Relaxed point defects in HgCd5S12Li12 (P-42m)

Each is one defect in a periodic cell, named by the atoms that it adds and removes. Nearby atoms may have rearranged, and its site needn't be the most stable one. Unless it was free, the lattice is the bulk crystal's, which may come from another functional.

One S vacancy (Cd20Hg4Li48S47, charge +2), loosely relaxed in r2SCAN+rVV10:
119
Lattice="11.4426 0 0 0 11.4426 0 0 0 17.602" pbc="T T T"
Cd 8.528 2.868 0.003
Cd 8.569 8.567 0.018
S 9.993 4.338 1.446
S 4.346 9.992 1.442
S 7.148 7.158 1.523
S 7.168 1.446 1.559
S 4.268 4.269 1.578
S 1.45 7.161 1.559
S 10.015 10.019 1.568
Cd 8.55 5.743 3.04
Cd 5.743 8.551 3.041
Cd 8.56 0.009 3.067
Cd 5.739 2.849 3.07
Cd 2.847 5.738 3.07
Cd 0.01 8.559 3.067
Cd 11.049 3.25 3.322
Cd 3.248 11.051 3.321
S 10.026 1.415 4.644
S 1.441 4.275 4.649
S 7.176 4.278 4.624
S 10.02 7.127 4.62
S 4.278 7.176 4.623
S 1.413 10.027 4.647
S 7.127 10.02 4.618
S 4.274 1.444 4.65
Li 5.726 5.727 5.901
Li 8.575 8.575 5.901
Li 0.009 0.011 5.966
Li 5.724 0.012 5.955
Li 8.58 2.845 5.957
Li 2.848 2.85 5.968
Li 0.012 5.724 5.957
Li 2.845 8.58 5.957
Li 2.836 0.025 6.149
Li 0.023 2.835 6.148
Li 5.746 2.873 6.084
Li 2.872 5.746 6.083
Li 8.584 5.716 6.071
Li 5.716 8.585 6.07
Li 11.427 8.556 6.082
Li 8.556 11.427 6.081
S 1.429 1.43 7.434
S 7.151 1.429 7.399
S 4.288 4.289 7.378
S 10.017 4.285 7.391
S 1.429 7.151 7.399
S 7.151 7.151 7.375
S 4.285 10.017 7.391
S 10.012 10.013 7.377
Li 2.866 2.866 8.826
Li 5.719 2.862 8.809
Li 8.58 2.861 8.817
Li 11.439 2.864 8.837
Li 2.861 5.719 8.809
Li 5.723 5.723 8.797
Li 8.578 5.724 8.804
Li 11.441 5.722 8.818
Li 2.861 8.58 8.817
Li 5.724 8.578 8.804
Li 8.579 8.579 8.797
Li 11.44 8.583 8.809
Li 2.863 11.439 8.837
Li 5.722 11.441 8.817
Li 8.583 11.44 8.808
Li 11.436 11.436 8.825
S 4.291 1.43 10.217
S 10.011 1.43 10.215
S 1.429 4.291 10.217
S 7.149 4.295 10.208
S 4.294 7.149 10.208
S 10.007 7.153 10.209
S 1.43 10.011 10.215
S 7.153 10.007 10.208
Li 5.718 2.866 11.522
Li 11.435 2.866 11.533
Li 2.865 5.717 11.522
Li 8.575 5.727 11.534
Li 5.727 8.574 11.533
Li 11.437 8.585 11.521
Li 2.867 11.435 11.534
Li 8.585 11.436 11.52
Li -0.001 -0.001 11.689
Li 2.861 2.861 11.693
Li 8.583 2.867 11.686
Li 5.72 5.721 11.694
Li 11.434 5.719 11.688
Li 2.867 8.583 11.687
Li 8.581 8.581 11.697
Li 5.719 11.434 11.687
S 7.152 1.428 12.943
S 1.428 7.151 12.944
S 1.429 1.428 12.967
S 4.286 4.287 12.978
S 10.006 4.295 12.982
S 7.149 7.15 12.98
S 4.295 10.005 12.981
S 10.019 10.019 12.975
Cd 2.849 0 14.512
Cd 8.551 0.003 14.506
Cd 5.742 2.844 14.506
Cd 0.009 2.858 14.51
Cd 2.844 5.744 14.508
Cd 8.565 5.715 14.547
Cd 0.003 8.552 14.509
Cd 5.717 8.567 14.546
S 4.294 1.4 16.056
S 9.964 1.496 16.053
S 1.4 4.298 16.054
S 7.153 4.264 16.062
S 4.269 7.155 16.063
S 9.965 7.189 16.051
S 1.488 9.963 16.052
S 7.191 9.961 16.055
Hg 11.099 11.092 17.23
Cd 3.21 3.212 17.258
Hg 5.855 0.028 17.542
Hg 0.03 5.853 17.54
Hg 5.74 5.739 17.568
Cd 2.863 8.53 17.6

One S vacancy (Cd20Hg4Li48S47, charge -2), loosely relaxed in r2SCAN+rVV10:
119
Lattice="11.4426 0 0 0 11.4426 0 0 0 17.602" pbc="T T T"
Cd 8.677 2.805 0.025
Cd 2.806 8.678 0.025
Hg 0.792 0.781 0.102
Hg 11.387 5.618 0.1
Hg 5.67 5.669 0.112
Cd 8.71 8.71 0.101
Hg 5.617 11.381 0.102
S 10.24 10.236 1.398
S 7.16 1.424 1.527
S 4.123 4.119 1.457
S 1.425 7.159 1.529
S 7.184 7.187 1.549
S 10.195 4.028 1.674
S 4.022 10.202 1.676
Cd 2.359 0.474 3.002
Cd 0.46 2.373 3.001
Cd 5.67 2.808 3.01
Cd 8.679 5.623 2.961
Cd 2.812 5.666 3.011
Cd 5.619 8.684 2.96
Cd 11.417 8.682 2.977
Cd 8.684 11.417 2.977
S 7.131 4.297 4.58
S 4.296 7.132 4.58
S 10.005 7.159 4.581
S 7.157 10.007 4.58
S 4.334 1.433 4.674
S 9.949 1.423 4.672
S 1.43 4.339 4.676
S 1.421 9.954 4.67
Li 2.871 2.873 5.875
Li 8.549 2.864 5.881
Li 5.717 5.718 5.868
Li 11.435 5.746 5.883
Li 2.863 8.552 5.878
Li 8.578 8.58 5.858
Li 5.743 11.437 5.879
Li 11.423 11.425 5.871
Li 8.576 0.001 6.027
Li 5.713 2.854 6.034
Li 11.421 2.869 5.97
Li 2.854 5.716 6.035
Li 8.575 5.728 5.991
Li 0.001 8.579 6.027
Li 5.728 8.575 5.991
Li 2.869 11.422 5.968
S 1.426 1.427 7.375
S 7.146 1.429 7.416
S 4.302 4.304 7.407
S 9.996 4.299 7.384
S 1.428 7.148 7.416
S 7.148 7.148 7.376
S 4.299 9.997 7.383
S 9.992 9.993 7.404
Li 2.854 2.855 8.781
Li 5.717 2.86 8.799
Li 8.582 2.858 8.791
Li 11.441 2.854 8.771
Li 2.859 5.718 8.799
Li 5.722 5.722 8.789
Li 8.577 5.719 8.783
Li 11.438 5.715 8.791
Li 2.858 8.582 8.791
Li 5.719 8.577 8.783
Li 8.575 8.575 8.788
Li 11.436 8.579 8.798
Li 2.853 11.441 8.77
Li 5.714 11.437 8.79
Li 8.578 11.437 8.798
Li 11.44 11.44 8.781
S 4.282 1.427 10.209
S 10.013 1.425 10.21
S 1.427 4.281 10.209
S 7.147 4.293 10.21
S 4.294 7.147 10.209
S 10.001 7.146 10.21
S 1.426 10.012 10.21
S 7.145 10.001 10.209
Li 2.851 0.002 11.563
Li 0.004 2.849 11.564
Li 5.714 2.857 11.558
Li 2.859 5.713 11.558
Li 8.575 5.717 11.563
Li 5.717 8.575 11.563
Li 11.429 8.584 11.563
Li 8.585 11.428 11.563
Li 2.859 2.858 11.724
Li 8.58 2.858 11.697
Li 5.72 5.719 11.705
Li 11.435 5.712 11.697
Li 2.859 8.579 11.697
Li 8.571 8.571 11.708
Li 5.714 11.434 11.698
Li 11.434 11.433 11.729
S 7.147 1.424 12.947
S 1.425 7.145 12.946
S 1.429 1.427 12.983
S 4.302 4.301 12.992
S 9.992 4.301 12.968
S 7.143 7.142 12.994
S 4.302 9.991 12.968
S 9.988 9.988 12.986
Cd 11.377 2.826 14.603
Cd 5.785 2.88 14.587
Cd 8.577 5.717 14.614
Cd 2.882 5.783 14.588
Cd 11.432 8.539 14.606
Cd 5.719 8.576 14.616
Cd 2.825 11.373 14.603
Cd 8.542 11.431 14.606
S 4.333 1.41 16.013
S 1.42 4.333 16.016
S 9.987 1.365 16.068
S 9.981 7.14 16.144
S 1.371 9.986 16.063
S 7.144 9.986 16.144
S 7.185 4.276 16.156
S 4.273 7.182 16.155
Cd 2.671 2.665 17.509

One S vacancy (Cd20Hg4Li48S47, charge -1, atomic moments summing to 0.6 μB), loosely relaxed in r2SCAN+rVV10:
119
Lattice="11.4426 0 0 0 11.4426 0 0 0 17.602" pbc="T T T"
Hg 5.687 5.686 0.077
Hg 11.392 5.654 0.074
Cd 8.7 8.7 0.075
Hg 5.652 11.39 0.075
Hg 0.71 0.708 0.411
S 4.133 4.131 1.444
S 10.227 10.225 1.401
S 7.171 1.433 1.519
S 1.434 7.171 1.52
S 7.188 7.193 1.536
S 10.173 4.059 1.651
S 4.056 10.174 1.652
Cd 2.437 0.37 2.961
Cd 0.361 2.442 2.963
Cd 5.685 2.832 2.99
Cd 8.657 5.635 2.966
Cd 2.835 5.684 2.99
Cd 11.402 8.648 2.974
Cd 5.63 8.659 2.966
Cd 8.651 11.402 2.974
S 4.264 1.43 4.6
S 10.005 1.414 4.623
S 1.429 4.267 4.602
S 7.13 4.29 4.577
S 4.289 7.132 4.577
S 10.005 7.153 4.579
S 1.413 10.008 4.621
S 7.152 10.005 4.578
Li 11.436 5.714 5.85
Li 5.711 11.437 5.847
Li 2.859 2.861 5.895
Li 8.568 2.859 5.857
Li 5.716 5.717 5.872
Li 2.858 8.57 5.855
Li 8.573 8.575 5.866
Li 11.424 11.426 5.902
Li 5.699 2.855 6.011
Li 11.427 2.857 5.992
Li 2.855 5.701 6.012
Li 8.572 5.723 6.003
Li 5.723 8.572 6.003
Li 11.433 8.58 6.013
Li 2.857 11.427 5.991
Li 8.578 11.434 6.013
S 1.425 1.426 7.383
S 7.14 1.426 7.371
S 4.291 4.292 7.388
S 10.001 4.292 7.37
S 1.425 7.142 7.372
S 7.145 7.146 7.375
S 4.291 10.002 7.369
S 9.995 9.997 7.391
Li 2.855 2.855 8.796
Li 5.718 2.856 8.79
Li 8.576 2.855 8.779
Li 11.437 2.858 8.782
Li 2.855 5.719 8.79
Li 5.717 5.717 8.789
Li 8.579 5.716 8.787
Li 11.436 5.717 8.783
Li 2.856 8.576 8.779
Li 5.716 8.579 8.786
Li 8.575 8.575 8.794
Li 11.437 8.573 8.792
Li 2.858 11.437 8.781
Li 5.717 11.436 8.783
Li 8.572 11.438 8.792
Li 11.437 11.437 8.794
S 4.293 1.426 10.211
S 10.004 1.426 10.206
S 1.426 4.293 10.211
S 7.147 4.286 10.206
S 4.287 7.146 10.206
S 10.006 7.146 10.212
S 1.426 10.004 10.206
S 7.146 10.006 10.211
Li 2.855 0 11.555
Li 0.001 2.853 11.555
Li 5.724 2.854 11.567
Li 2.855 5.723 11.567
Li 8.576 5.714 11.56
Li 5.714 8.576 11.559
Li 11.434 8.582 11.573
Li 8.583 11.433 11.573
Li 2.862 2.862 11.719
Li 8.578 2.855 11.703
Li 5.717 5.717 11.705
Li 11.439 5.723 11.717
Li 2.855 8.577 11.704
Li 8.577 8.577 11.717
Li 5.724 11.439 11.717
Li 11.436 11.436 11.716
S 1.429 1.428 12.972
S 7.163 1.424 12.999
S 4.298 4.297 13.001
S 9.998 4.293 12.979
S 7.143 7.143 12.992
S 1.425 7.161 12.999
S 4.294 9.997 12.978
S 10.003 10.002 12.998
Cd 8.622 0.023 14.644
Cd 11.382 2.817 14.591
Cd 5.748 2.873 14.605
Cd 2.874 5.747 14.606
Cd 8.584 5.725 14.61
Cd 0.023 8.618 14.643
Cd 5.727 8.584 14.609
Cd 2.817 11.38 14.591
S 4.286 1.421 16.05
S 1.421 4.283 16.052
S 7.185 4.264 16.147
S 4.267 7.187 16.148
S 10.004 7.166 16.13
S 7.166 10.002 16.13
S 10.105 1.344 16.158
S 1.342 10.1 16.158
Cd 2.655 2.652 17.549
Cd 8.677 2.802 17.598
Cd 2.803 8.676 17.598

One Hg vacancy (Cd20Hg3Li48S48, charge -2), relaxed in r2SCAN+rVV10:
119
Lattice="11.4426 0 0 0 11.4426 0 0 0 17.602" pbc="T T T"
Cd 2.747 2.747 0.068
Cd 8.696 8.697 0.071
S 1.281 1.284 1.42
S 10.151 10.156 1.421
S 7.181 1.434 1.535
S 4.262 4.264 1.5
S 10.007 4.263 1.537
S 1.435 7.176 1.536
S 7.18 7.182 1.5
S 4.265 10.007 1.539
Cd 2.781 0.076 2.958
Cd 0.076 2.78 2.957
Cd 5.722 2.852 3
Cd 2.851 5.722 3
Cd 8.592 5.72 3
Cd 5.719 8.591 3
Cd 11.361 8.664 2.956
Cd 8.665 11.361 2.957
S 4.292 1.429 4.623
S 10.005 1.437 4.627
S 1.429 4.292 4.623
S 7.145 4.297 4.623
S 4.297 7.145 4.623
S 10.013 7.15 4.623
S 1.437 10.005 4.627
S 7.15 10.013 4.622
Li 0 0 5.873
Li 5.721 -0.001 5.884
Li 2.86 2.86 5.884
Li 8.581 2.861 5.88
Li -0.001 5.721 5.884
Li 5.721 5.721 5.893
Li 2.861 8.581 5.881
Li 8.582 8.582 5.884
Li 8.587 0.009 6.008
Li 5.716 2.857 6.022
Li 11.433 2.855 6.008
Li 2.858 5.716 6.022
Li 8.585 5.726 6.022
Li 0.009 8.587 6.008
Li 5.726 8.585 6.022
Li 2.856 11.433 6.009
S 1.433 1.433 7.39
S 7.149 1.431 7.391
S 4.292 4.292 7.393
S 10.011 4.293 7.392
S 1.431 7.15 7.392
S 7.15 7.15 7.393
S 4.293 10.011 7.392
S 10.009 10.01 7.39
Li 0 0 8.797
Li 2.86 0 8.799
Li 5.721 0 8.799
Li 8.582 -0.001 8.799
Li 0 2.86 8.799
Li 2.86 2.86 8.799
Li 5.721 2.86 8.8
Li 8.583 2.859 8.797
Li 0 5.721 8.799
Li 2.859 5.721 8.8
Li 5.721 5.721 8.798
Li 8.582 5.721 8.8
Li -0.001 8.582 8.799
Li 2.859 8.583 8.797
Li 5.72 8.583 8.8
Li 8.582 8.582 8.8
S 4.293 1.432 10.21
S 10.01 1.432 10.21
S 1.432 4.294 10.21
S 7.15 4.292 10.208
S 10.009 7.149 10.21
S 4.291 7.151 10.208
S 1.431 10.01 10.21
S 7.148 10.01 10.211
Li 2.854 0.011 11.583
Li 0.01 2.855 11.583
Li 5.728 2.857 11.573
Li 2.856 5.728 11.573
Li 8.585 5.714 11.573
Li 5.713 8.585 11.573
Li 11.431 8.588 11.583
Li 8.587 11.432 11.583
Li -0.001 0 11.729
Li 5.721 0 11.723
Li 2.863 2.864 11.723
Li 8.584 2.858 11.719
Li -0.001 5.721 11.721
Li 5.72 5.721 11.708
Li 2.857 8.584 11.719
Li 8.578 8.579 11.724
S 1.438 1.438 12.973
S 7.154 1.428 12.982
S 4.299 4.3 12.982
S 10.014 4.288 12.979
S 7.142 7.143 12.982
S 1.427 7.154 12.98
S 4.287 10.015 12.981
S 10.003 10.004 12.972
Cd 8.668 0.074 14.644
Cd 11.368 2.777 14.644
Cd 5.722 2.85 14.597
Cd 2.851 5.724 14.597
Cd 8.591 5.718 14.597
Cd 5.72 8.593 14.599
Cd 0.074 8.667 14.644
Cd 2.773 11.368 14.644
S 4.254 1.448 16.067
S 7.193 4.245 16.111
S 1.45 4.258 16.069
S 4.247 7.193 16.11
S 9.993 7.187 16.072
S 7.191 9.995 16.071
S 10.174 1.262 16.191
S 1.265 10.182 16.188
Cd 8.715 2.729 17.537
Cd 2.728 8.714 17.537
Hg -0.001 5.72 17.59
Hg 5.72 5.721 17.583
Hg 5.721 11.441 17.589

One Hg vacancy (Cd20Hg3Li48S48, charge -1, atomic moments summing to 0.7 μB), loosely relaxed in r2SCAN+rVV10:
119
Lattice="11.4426 0 0 0 11.4426 0 0 0 17.602" pbc="T T T"
Hg 5.72 0 0.003
Cd 2.753 2.753 0.007
Hg -0.001 5.721 0.004
Cd 8.689 8.689 0.007
S 1.291 1.292 1.436
S 10.15 10.15 1.436
S 7.183 1.447 1.524
S 4.243 4.243 1.491
S 9.995 4.26 1.525
S 1.446 7.183 1.525
S 7.199 7.2 1.491
S 4.259 9.995 1.525
Cd 2.801 0.037 2.98
Cd 0.035 2.801 2.979
Cd 5.726 2.849 3.004
Cd 2.849 5.727 3.004
Cd 8.593 5.716 3.004
Cd 5.715 8.593 3.004
Cd 11.405 8.641 2.98
Cd 8.641 11.406 2.979
S 4.283 1.428 4.61
S 10.005 1.436 4.631
S 1.428 4.283 4.61
S 7.141 4.301 4.611
S 4.301 7.141 4.612
S 10.014 7.159 4.61
S 1.437 10.005 4.631
S 7.159 10.013 4.61
Li 0 -0.001 5.888
Li 5.721 -0.001 5.881
Li 2.858 2.857 5.89
Li 8.576 2.866 5.885
Li 0 5.721 5.881
Li 5.721 5.721 5.898
Li 2.866 8.576 5.885
Li 8.585 8.585 5.89
Li 8.585 0.007 6.024
Li 5.714 2.859 6.028
Li 11.435 2.857 6.024
Li 2.859 5.713 6.029
Li 8.583 5.728 6.029
Li 0.008 8.585 6.025
Li 5.729 8.583 6.029
Li 2.857 11.434 6.025
S 1.432 1.432 7.39
S 7.146 1.432 7.386
S 4.291 4.29 7.389
S 10.01 4.295 7.386
S 1.432 7.146 7.386
S 7.152 7.151 7.389
S 4.295 10.01 7.386
S 10.01 10.01 7.39
Li 0 0 8.8
Li 2.862 -0.001 8.802
Li 5.721 -0.001 8.799
Li 8.58 0 8.801
Li -0.001 2.862 8.801
Li 2.859 2.859 8.802
Li 5.72 2.859 8.8
Li 8.582 2.86 8.795
Li 0 5.721 8.799
Li 2.859 5.72 8.8
Li 5.721 5.721 8.798
Li 8.582 5.722 8.8
Li 0 8.58 8.802
Li 2.86 8.582 8.795
Li 5.721 8.583 8.8
Li 8.583 8.583 8.803
S 4.294 1.432 10.213
S 10.009 1.433 10.209
S 1.431 4.294 10.212
S 7.15 4.292 10.208
S 10.01 7.148 10.213
S 4.292 7.15 10.208
S 1.433 10.009 10.209
S 7.148 10.011 10.213
Li 2.855 0.009 11.578
Li 0.008 2.855 11.578
Li 5.729 2.857 11.568
Li 2.857 5.729 11.568
Li 8.585 5.713 11.568
Li 5.713 8.585 11.568
Li 11.433 8.587 11.578
Li 8.587 11.434 11.578
Li -0.001 0 11.716
Li 5.721 0 11.721
Li 2.862 2.863 11.718
Li 8.583 2.859 11.711
Li -0.001 5.721 11.721
Li 5.72 5.721 11.703
Li 2.859 8.583 11.711
Li 8.579 8.58 11.718
S 1.434 1.435 12.978
S 7.156 1.43 12.99
S 4.298 4.298 12.989
S 10.012 4.286 12.99
S 7.143 7.144 12.989
S 1.429 7.156 12.99
S 4.285 10.012 12.99
S 10.007 10.008 12.978
Cd 8.679 0.087 14.636
Cd 11.355 2.764 14.636
Cd 5.722 2.855 14.594
Cd 2.854 5.722 14.593
Cd 8.587 5.72 14.594
Cd 5.72 8.588 14.593
Cd 0.086 8.679 14.636
Cd 2.763 11.355 14.636
S 4.258 1.429 16.066
S 1.428 4.259 16.067
S 7.191 4.251 16.114
S 4.251 7.191 16.114
S 10.013 7.183 16.067
S 7.184 10.014 16.068
S 10.179 1.263 16.223
S 1.262 10.179 16.223
Cd 8.705 2.738 17.524
Cd 2.737 8.705 17.524
Hg 5.721 5.721 17.588

One Cd vacancy (Cd19Hg4Li48S48, charge -2), loosely relaxed in r2SCAN+rVV10:
119
Lattice="11.4426 0 0 0 11.4426 0 0 0 17.602" pbc="T T T"
Hg 5.7 0.014 0.028
Hg 5.74 5.708 0.028
Cd 2.841 8.584 0.001
Cd 8.597 8.58 0.002
Hg 0.164 0.143 0.139
Cd 2.765 2.81 0.084
Cd 8.675 2.912 0.083
Hg 11.276 5.58 0.141
S 7.164 1.438 1.512
S 4.28 4.285 1.511
S 7.199 7.141 1.545
S 1.428 7.151 1.488
S 4.24 10.017 1.544
S 10.014 10.013 1.488
S 1.288 1.65 1.712
S 10.151 4.072 1.708
Cd 2.757 0.109 2.975
Cd 8.659 0.051 3.042
Cd 5.72 2.859 3.022
Cd 8.684 5.613 2.974
Cd 2.78 5.672 3.042
Cd -0.001 8.582 3.007
Cd 5.72 8.582 3.022
S 4.302 1.423 4.621
S 7.138 4.299 4.621
S 4.301 7.163 4.615
S 10.006 7.16 4.614
S 1.434 10.004 4.613
S 7.139 10.001 4.616
S 9.923 1.347 4.706
S 1.516 4.375 4.706
Li 11.44 2.862 5.641
Li 8.573 2.823 5.873
Li 2.866 2.898 5.873
Li 0.037 5.727 5.87
Li 5.715 5.727 5.887
Li 2.864 8.58 5.881
Li 8.577 8.584 5.882
Li 5.725 11.438 5.886
Li 11.404 11.439 5.869
Li 2.853 0.005 6.008
Li 5.72 2.86 6.042
Li 8.588 5.716 6.008
Li -0.001 8.582 6.033
Li 5.72 8.582 6.017
Li 2.863 5.722 6.051
Li 8.578 11.441 6.051
S 1.436 1.424 7.361
S 7.117 1.421 7.43
S 4.324 4.3 7.43
S 10.004 4.297 7.361
S 1.438 7.186 7.426
S 7.152 7.15 7.399
S 4.289 10.013 7.398
S 10.002 9.978 7.425
Li -0.001 2.861 8.676
Li 0.003 0.004 8.763
Li 2.848 0.012 8.774
Li 5.707 0 8.8
Li 2.855 2.857 8.765
Li 5.72 2.861 8.809
Li 8.586 2.864 8.765
Li 2.865 5.728 8.792
Li 5.734 5.721 8.8
Li 8.592 5.709 8.775
Li 11.438 5.717 8.763
Li -0.001 8.582 8.805
Li 2.86 8.596 8.798
Li 5.72 8.582 8.787
Li 8.581 8.568 8.798
Li 8.576 11.436 8.791
S 4.283 1.431 10.225
S 10.011 1.43 10.197
S 1.429 4.292 10.197
S 7.158 4.29 10.225
S 10.011 7.144 10.222
S 4.295 7.157 10.224
S 1.429 10.02 10.222
S 7.146 10.007 10.224
Li 8.582 0.001 11.549
Li -0.001 2.861 11.518
Li 2.859 5.72 11.549
Li 2.854 0.006 11.553
Li 5.721 2.86 11.559
Li 8.587 5.715 11.552
Li -0.001 8.582 11.555
Li 5.72 8.582 11.557
Li 5.717 0.001 11.704
Li 11.437 0.004 11.69
Li 2.856 2.865 11.693
Li 8.585 2.856 11.693
Li 0.003 5.718 11.69
Li 5.723 5.72 11.703
Li 2.859 8.586 11.703
Li 8.581 8.578 11.703
S 1.423 1.435 12.966
S 7.15 1.429 12.979
S 4.291 4.292 12.979
S 10.017 4.286 12.966
S 7.152 7.148 12.979
S 1.431 7.152 12.974
S 4.288 10.016 12.979
S 10.009 10.012 12.975
Cd 2.847 0.006 14.579
Cd 8.592 0.009 14.594
Cd 5.721 2.861 14.593
Cd 11.441 2.86 14.597
Cd 2.849 5.712 14.594
Cd 8.59 5.713 14.579
Cd 0 8.582 14.585
Cd 5.719 8.581 14.577
S 10.004 1.429 16.092
S 4.247 1.466 16.087
S 1.431 4.295 16.093
S 7.194 4.255 16.09
S 10.019 7.146 16.081
S 4.282 7.165 16.08
S 1.421 10.017 16.082
S 7.157 10 16.078

One Cd vacancy (Cd19Hg4Li48S48, charge -1, atomic moments summing to 0.7 μB), loosely relaxed in r2SCAN+rVV10:
119
Lattice="11.4426 0 0 0 11.4426 0 0 0 17.602" pbc="T T T"
Hg 5.7 0.013 0.018
Hg 5.739 5.707 0.022
Hg 0.184 0.138 0.135
Cd 2.762 2.83 0.064
Cd 8.678 2.887 0.063
Hg 11.258 5.583 0.134
S 7.164 1.444 1.52
S 4.27 4.271 1.519
S 7.21 7.143 1.548
S 1.417 7.15 1.492
S 4.237 10.025 1.547
S 10.02 10.011 1.488
S 1.287 1.673 1.721
S 10.155 4.052 1.725
Cd 8.645 0.032 3.036
Cd 2.753 0.097 2.992
Cd 5.72 2.862 3.029
Cd 8.686 5.625 2.995
Cd 2.802 5.692 3.035
Cd 5.722 8.583 3.017
Cd 11.44 8.584 3.016
S 4.299 1.423 4.612
S 7.143 4.298 4.614
S 4.298 7.163 4.603
S 10.008 7.16 4.611
S 1.432 10.005 4.611
S 7.143 10.002 4.602
S 9.935 1.35 4.681
S 1.505 4.373 4.679
Li 11.44 2.861 5.688
Li 8.579 2.831 5.874
Li 2.86 2.888 5.871
Li 0.033 5.728 5.879
Li 5.717 5.726 5.883
Li 2.863 8.582 5.884
Li 8.578 8.583 5.885
Li 5.724 11.438 5.883
Li 11.406 11.436 5.879
Li 2.854 0.004 6.017
Li 5.721 2.86 6.042
Li 8.587 5.717 6.018
Li -0.001 8.583 6.041
Li 5.722 8.583 6.028
Li 2.861 5.731 6.058
Li 8.583 11.436 6.058
S 1.434 1.426 7.359
S 7.124 1.421 7.416
S 4.314 4.3 7.414
S 10.007 4.296 7.36
S 1.439 7.182 7.419
S 7.149 7.151 7.393
S 4.292 10.013 7.393
S 10.002 9.981 7.42
Li 11.441 2.86 8.688
Li 0.003 0.004 8.769
Li 2.849 0.011 8.776
Li 5.71 0 8.801
Li 2.854 2.857 8.77
Li 5.719 2.86 8.804
Li 8.587 2.864 8.769
Li 2.863 5.727 8.796
Li 5.731 5.722 8.8
Li 8.591 5.71 8.776
Li 11.438 5.717 8.77
Li 2.861 8.595 8.801
Li 5.72 8.582 8.791
Li 8.58 8.569 8.801
Li 11.441 8.582 8.806
Li 8.577 11.436 8.795
S 4.285 1.432 10.22
S 10.01 1.429 10.197
S 1.43 4.292 10.198
S 7.154 4.291 10.219
S 10.01 7.145 10.219
S 4.295 7.156 10.223
S 1.43 10.019 10.219
S 7.146 10.008 10.223
Li 2.855 0.006 11.549
Li 8.582 0.001 11.549
Li -0.001 2.861 11.515
Li 2.859 5.72 11.549
Li 8.586 5.716 11.549
Li 5.72 2.861 11.557
Li -0.001 8.582 11.552
Li 5.721 8.583 11.557
Li 5.717 0.001 11.704
Li 11.437 0.003 11.69
Li 2.856 2.865 11.692
Li 8.583 2.855 11.69
Li 0.002 5.718 11.69
Li 5.722 5.72 11.703
Li 2.859 8.587 11.702
Li 8.581 8.577 11.702
S 1.424 1.436 12.969
S 7.151 1.43 12.988
S 4.29 4.292 12.989
S 10.014 4.286 12.969
S 7.153 7.147 12.987
S 1.431 7.153 12.979
S 4.287 10.016 12.986
S 10.009 10.01 12.979
Cd 2.849 0.011 14.57
Cd 8.591 0.004 14.588
Cd -0.001 2.862 14.581
Cd 5.719 2.859 14.59
Cd 2.846 5.715 14.587
Cd 8.59 5.71 14.57
Cd 5.72 8.583 14.572
Cd 11.441 8.581 14.579
S 10.024 1.423 16.09
S 4.235 1.47 16.097
S 1.421 4.294 16.092
S 7.203 4.252 16.094
S 10.014 7.143 16.085
S 4.283 7.168 16.08
S 1.421 10.023 16.083
S 7.159 9.993 16.084
Cd 2.841 8.583 17.6
Cd 8.599 8.582 17.599
